Relaxed surfaces of NbAgPd6 (Cmmm)

Miller indices refer to the conventional cell with roughly a = 8.0 Å, b = 5.5 Å, c = 5.5 Å. A slab's termination, or an adsorbate's site, needn't be the most stable one. Unless it was free, the lattice is the bulk crystal's, which may come from another functional.

A (101) slab (5 Ag, 5 Nb and 30 Pd atoms), relaxed in r2SCAN:
40
Lattice="5.6428 0 0 0 9.5552 0 0 0 23.9552" pbc="T T F"
Ag 0 8.165 7.313
Pd 1.412 1.084 7.401
Pd 4.231 1.084 7.401
Pd 2.821 3.396 7.417
Pd 1.39 5.69 7.417
Pd 4.253 5.69 7.417
Pd 2.821 8.243 7.448
Nb 0 3.403 7.708
Nb 2.821 0.217 9.623
Pd 0 0.269 9.634
Pd 1.424 2.646 9.715
Pd 4.219 2.646 9.715
Ag 2.821 5.049 9.716
Pd 0 5.061 9.719
Pd 1.404 7.452 9.7
Pd 4.239 7.452 9.7
Pd 1.415 9.107 11.909
Pd 4.228 9.107 11.909
Ag 0 1.954 11.978
Pd 2.821 1.954 11.978
Pd 1.415 4.356 12.046
Pd 4.228 4.356 12.046
Nb 0 6.732 11.978
Pd 2.821 6.732 11.978
Pd 1.424 1.262 14.24
Pd 4.219 1.262 14.24
Pd 0 8.402 14.236
Ag 2.821 8.414 14.239
Pd 0 3.639 14.321
Nb 2.821 3.691 14.333
Pd 1.404 6.011 14.255
Pd 4.239 6.011 14.255
Nb 0 0.505 16.247
Pd 2.821 0.511 16.538
Pd 2.821 5.22 16.507
Pd 1.39 7.773 16.538
Pd 4.253 7.773 16.538
Pd 1.412 2.824 16.554
Pd 4.231 2.824 16.554
Ag 0 5.298 16.643

A (201) slab (8 Ag, 8 Nb and 48 Pd atoms), relaxed in r2SCAN:
64
Lattice="5.6428 0 0 0 13.7035 0 0 0 27.5103" pbc="T T F"
Ag 0 0.125 7.407
Pd 2.821 0.48 7.513
Pd 1.405 11.54 8.202
Pd 4.238 11.54 8.202
Pd 1.467 4.54 8.296
Pd 4.176 4.54 8.296
Pd 0 2.385 8.916
Nb 2.821 2.469 9.039
Pd 2.821 9.366 8.97
Nb 0 9.483 9.227
Pd 1.408 7.178 9.636
Pd 4.235 7.178 9.636
Pd 1.404 0.231 9.861
Pd 4.239 0.231 9.861
Pd 0 11.649 10.548
Ag 0 4.897 10.567
Pd 2.821 5.019 10.633
Ag 2.821 11.67 10.584
Pd 1.427 2.634 11.293
Pd 4.216 2.634 11.293
Pd 1.43 9.399 11.407
Pd 4.213 9.399 11.407
Nb 2.821 7.12 12.099
Pd 0 7.194 12.1
Nb 0 0.419 12.199
Pd 2.821 0.394 12.181
Pd 1.395 11.882 12.94
Pd 4.248 11.882 12.94
Pd 1.388 4.971 13.045
Pd 4.255 4.971 13.045
Pd 0 2.638 13.683
Ag 2.821 2.712 13.735
Ag 0 9.589 13.776
Pd 2.821 9.664 13.828
Pd 1.434 7.331 14.465
Pd 4.209 7.331 14.465
Pd 1.427 0.419 14.57
Pd 4.216 0.419 14.57
Pd 0 11.908 15.329
Nb 2.821 11.882 15.312
Pd 2.821 5.107 15.41
Nb 0 5.182 15.411
Pd 1.392 2.903 16.104
Pd 4.251 2.903 16.104
Pd 1.395 9.668 16.217
Pd 4.248 9.668 16.217
Ag 0 0.631 16.926
Pd 0 7.282 16.878
Ag 2.821 7.405 16.943
Pd 2.821 0.653 16.963
Pd 1.417 12.07 17.649
Pd 4.225 12.07 17.649
Pd 1.413 5.124 17.874
Pd 4.229 5.124 17.874
Nb 2.821 2.818 18.283
Pd 0 2.936 18.541
Nb 0 9.832 18.471
Pd 2.821 9.917 18.595
Pd 1.354 7.762 19.214
Pd 4.288 7.762 19.214
Pd 1.417 0.762 19.308
Pd 4.226 0.762 19.308
Pd 0 11.821 19.998
Ag 2.821 12.177 20.104

A (101) slab (4 Ag, 4 Nb and 24 Pd atoms), relaxed in RPBE:
32
Lattice="5.7371 0 0 0 9.717 0 0 0 21.8073" pbc="T T F"
Ag 2.869 1.713 7.336
Pd 1.437 4.238 7.417
Pd 4.3 4.238 7.417
Pd 0 6.58 7.392
Pd 1.457 8.913 7.364
Pd 4.28 8.913 7.364
Pd 0 1.79 7.499
Nb 2.869 6.607 7.743
Nb 0 3.356 9.649
Pd 2.869 3.403 9.698
Ag 0 8.286 9.707
Pd 2.869 8.286 9.685
Pd 1.451 0.994 9.803
Pd 4.287 0.994 9.803
Pd 1.412 5.808 9.76
Pd 4.325 5.808 9.76
Pd 1.418 2.724 12.004
Pd 4.319 2.724 12.004
Pd 1.456 7.627 12.047
Pd 4.281 7.627 12.047
Pd 0 0.315 12.109
Pd 0 5.149 12.122
Ag 2.869 5.148 12.1
Nb 2.869 0.362 12.159
Nb 0 6.828 14.064
Pd 2.869 1.927 14.309
Pd 1.412 4.522 14.444
Pd 4.325 4.522 14.444
Pd 2.869 6.855 14.415
Pd 1.432 9.197 14.39
Pd 4.305 9.197 14.39
Ag 0 2.005 14.471

A (101) slab with H added as an adsorbate (4 Ag, 1 H, 4 Nb and 24 Pd atoms), relaxed in RPBE with the first 16 atoms held:
33
Lattice="5.7371 0 0 0 9.717 0 0 0 21.8073" pbc="T T F"
Ag 2.869 1.713 6.086
Pd 0 6.58 6.142
Pd 1.457 8.913 6.114
Pd 4.28 8.913 6.114
Pd 0 1.79 6.249
Pd 1.437 4.238 6.167
Pd 4.3 4.238 6.167
Nb 2.869 6.607 6.493
Nb 0 3.356 8.399
Pd 2.869 3.403 8.448
Pd 2.869 8.286 8.435
Pd 1.412 5.808 8.51
Pd 4.325 5.808 8.51
Ag 0 8.286 8.457
Pd 1.451 0.994 8.553
Pd 4.287 0.994 8.553
Pd 1.412 2.745 10.745
Pd 4.323 2.735 10.747
Pd 1.457 7.635 10.803
Pd 4.276 7.647 10.795
Pd 0.013 0.323 10.858
Nb 2.857 0.369 10.893
Ag 2.869 5.164 10.861
Pd 5.732 5.16 10.877
Nb 5.719 6.84 12.814
Pd 2.865 1.916 13.037
Pd 1.435 9.191 13.141
Pd 4.308 9.208 13.133
Ag 0.003 2.01 13.206
Pd 1.407 4.527 13.222
Pd 4.327 4.505 13.224
Pd 2.894 6.861 13.234
H 2.869 5.221 14.104

A (101) slab with H added as an adsorbate (4 Ag, 1 H, 4 Nb and 24 Pd atoms), relaxed in RPBE with the first 16 atoms held:
33
Lattice="5.7371 0 0 0 9.717 0 0 0 21.8073" pbc="T T F"
Ag 2.869 1.713 6.086
Pd 0 6.58 6.142
Pd 1.457 8.913 6.114
Pd 4.28 8.913 6.114
Pd 0 1.79 6.249
Pd 1.437 4.238 6.167
Pd 4.3 4.238 6.167
Nb 2.869 6.607 6.493
Nb 0 3.356 8.399
Pd 2.869 3.403 8.448
Pd 2.869 8.286 8.435
Pd 1.412 5.808 8.51
Pd 4.325 5.808 8.51
Ag 0 8.286 8.457
Pd 1.451 0.994 8.553
Pd 4.287 0.994 8.553
Pd 4.34 2.74 10.745
Pd 1.435 2.728 10.763
Ag 2.885 5.157 10.849
Pd 1.449 7.632 10.809
Pd 4.264 7.645 10.799
Pd 0.003 0.317 10.858
Nb 2.884 0.373 10.91
Pd 0.02 5.164 10.882
Nb 0.008 6.828 12.841
Pd 2.904 1.924 13.055
Pd 1.471 9.208 13.136
Ag 0.03 1.994 13.224
Pd 1.478 4.464 13.209
Pd 4.374 4.506 13.184
Pd 2.928 6.863 13.199
Pd 4.35 9.194 13.154
H 1.604 5.98 14.127
